Relaxed structures from a DFT study of these cases:
- solid CCl3F3Si (SMILES FC(F)(F)[Si](Cl)(Cl)Cl); molecular crystal, 2 formula units per primitive cell
- gaseous CCl3F3Si (SMILES FC(F)(F)[Si](Cl)(Cl)Cl); 2 formula units per primitive cell

They can include metastable forms, forms that only their symmetry keeps from distorting, and reference structures, such as a clean host or a free molecule. Many lattices were held, and may come from another functional.

The crystal (CCl3F3Si), relaxed in rev-vdW-DF2 with the lattice free:
{"group": "C2/m", "cell": {"a": 11.754, "b": 9.252, "c": 6.168, "beta": 92.77}, "sites": [["C", "4i", 0.1492, 0.5, 0.2491], ["Cl", "4i", 0.1679, 0, 0.3494], ["Cl", "8j", 0.1235, 0.1814, 0.8072], ["F", "4i", 0.1279, 0.5, 0.0282], ["F", "8j", 0.0964, 0.381, 0.3289], ["Si", "4i", 0.1888, 0, 0.6777]]}

A free molecule (1 C, 3 Cl, 3 F and 1 Si atoms), relaxed in rev-vdW-DF2:
8
pbc="F F F"
F -1.613 0.343 1.088
F -1.389 -1.379 -0.268
F -1.51 0.661 -1.089
Cl 1.698 -0.583 -1.698
Cl 1.541 -1.067 1.61
Cl 1.358 2.033 0.362
C -1.004 -0.083 -0.06
Si 0.92 0.076 0.055
